Relaxed structures: Pm-3m SrHg(111) on P6/mmm BaAg5(0001)

1 cell of SrHg(111) on 1 of BaAg5(0001), with [1-10] along [11-20]; the film is strained by +4.3% and +4.3% in the plane and −2.0% along its normal. The learned potential PET-MAD placed the film on the substrate, for up to three pairs of terminations. DFT then relaxed up to 6 Å on each side of the interface, with the rest of the substrate held and the rest of the film rigid, and the same atoms of each slab alone.

The interface (15 Ag, 3 Ba, 6 Hg and 6 Sr atoms), relaxed in r2SCAN+rVV10:
30
Lattice="5.8249 0 0 -2.9125 5.0446 0 0 0 38.4" pbc="T T F"
Ba 0.002 0.008 6.739
Ag 2.907 1.688 6.928
Ag 0.006 3.373 6.923
Ag 2.923 0 9.203
Ag -1.452 2.526 9.197
Ag 1.461 2.528 9.201
Ba 0 0 11.473
Ag 2.912 1.681 11.473
Ag 0 3.363 11.473
Ag 2.914 0 13.761
Ag 1.458 2.521 13.756
Ag 4.367 2.519 13.761
Ba 2.912 5.041 15.915
Ag 0.003 3.356 16.035
Ag 2.906 1.681 16.051
Ag -1.438 2.528 18.333
Ag 1.432 2.525 18.341
Ag -0.006 5.011 18.333
Sr 2.905 5.034 19.895
Hg 2.916 1.664 20.761
Sr -0.016 3.355 21.814
Hg 2.895 5.034 23.072
Sr 2.878 1.681 24.056
Hg -0.044 3.367 25.189
Sr 5.781 0.004 26.306
Hg 2.863 1.689 27.437
Sr -0.043 3.367 28.454
Hg 5.785 0.006 29.705
Sr 2.875 1.687 30.766
Hg -0.038 3.373 31.627

The strained slab of Pm-3m SrHg(111) alone (6 Hg and 6 Sr atoms), relaxed in r2SCAN+rVV10:
12
Lattice="5.8249 0 0 -2.9125 5.0446 0 0 0 25.6" pbc="T T F"
Sr 2.896 5.03 6.818
Hg 2.91 1.66 7.894
Sr -0.021 3.351 9.046
Hg 2.877 5.041 10.081
Sr 2.889 1.671 11.224
Hg -0.019 3.35 12.333
Sr 2.893 5.032 13.45
Hg 2.888 1.672 14.581
Sr -0.018 3.35 15.598
Hg 2.898 5.033 16.849
Sr 2.9 1.67 17.91
Hg -0.012 3.356 18.771

The interface (15 Ag, 3 Ba, 6 Hg and 6 Sr atoms), relaxed in r2SCAN+rVV10:
30
Lattice="5.8249 0 0 -2.9125 5.0446 0 0 0 38.4" pbc="T T F"
Ba 0.002 0.008 6.696
Ag 2.907 1.688 6.885
Ag 0.006 3.373 6.88
Ag 2.923 0 9.16
Ag -1.452 2.526 9.154
Ag 1.461 2.528 9.158
Ba 0 0 11.43
Ag 2.912 1.681 11.43
Ag 0 3.363 11.43
Ag 2.916 0.001 13.716
Ag 1.463 2.517 13.704
Ag 4.366 2.513 13.707
Ag 0.005 3.333 15.945
Ag 2.905 1.698 15.996
Ba 2.91 5.038 16.091
Ag 0.003 5.001 18.215
Ag -1.425 2.53 18.282
Ag 1.428 2.531 18.273
Hg 2.909 4.977 19.587
Sr 2.903 1.542 20.881
Hg -0.004 3.208 21.408
Sr 2.895 4.901 22.916
Hg 2.913 1.527 24.087
Sr -0.05 3.235 25.053
Hg 2.863 4.916 26.17
Sr 2.862 1.551 27.3
Hg -0.053 3.232 28.399
Sr 2.869 4.916 29.486
Hg 2.866 1.55 30.674
Sr -0.043 3.235 31.675

The strained slab of Pm-3m SrHg(111) alone (6 Hg and 6 Sr atoms), relaxed in r2SCAN+rVV10:
12
Lattice="5.8249 0 0 -2.9125 5.0446 0 0 0 25.6" pbc="T T F"
Hg 2.979 4.836 6.989
Sr 2.947 1.492 7.674
Hg -0.052 3.224 8.69
Sr 2.928 4.866 10.054
Hg 2.971 1.477 11.018
Sr -0.007 3.197 12.149
Hg 2.906 4.878 13.266
Sr 2.905 1.513 14.397
Hg -0.01 3.194 15.495
Sr 2.912 4.878 16.583
Hg 2.909 1.512 17.77
Sr 0 3.197 18.771

The interface (15 Ag, 3 Ba, 6 Hg and 6 Sr atoms), relaxed in r2SCAN+rVV10:
30
Lattice="5.8249 0 0 -2.9125 5.0446 0 0 0 40.32" pbc="T T F"
Ag 2.908 0.004 7.42
Ag 1.451 2.524 7.418
Ag 4.365 2.525 7.419
Ba 0.001 0.001 9.515
Ag 2.913 1.686 9.665
Ag 0.004 3.367 9.665
Ag 2.913 0 11.915
Ag -1.456 2.522 11.915
Ag 1.456 2.522 11.915
Ag 2.913 1.68 14.19
Ag 0.004 3.356 14.191
Ba 2.914 5.037 14.178
Ag 1.461 2.512 16.437
Ag -1.436 2.506 16.462
Ag 0.017 5.038 16.463
Ag 2.886 1.752 18.721
Ba -2.862 4.97 18.746
Ag 0.065 3.292 18.761
Hg 3.214 0.221 20.965
Sr 0.711 2.257 21.861
Hg -2.235 3.989 22.769
Sr 3.661 0.551 24.121
Hg 0.786 2.223 25.184
Sr -2.176 3.905 26.256
Hg 3.649 0.542 27.373
Sr 0.736 2.221 28.503
Hg -2.179 3.903 29.601
Sr 3.655 0.541 30.689
Hg 0.74 2.22 31.877
Sr -2.17 3.905 32.877
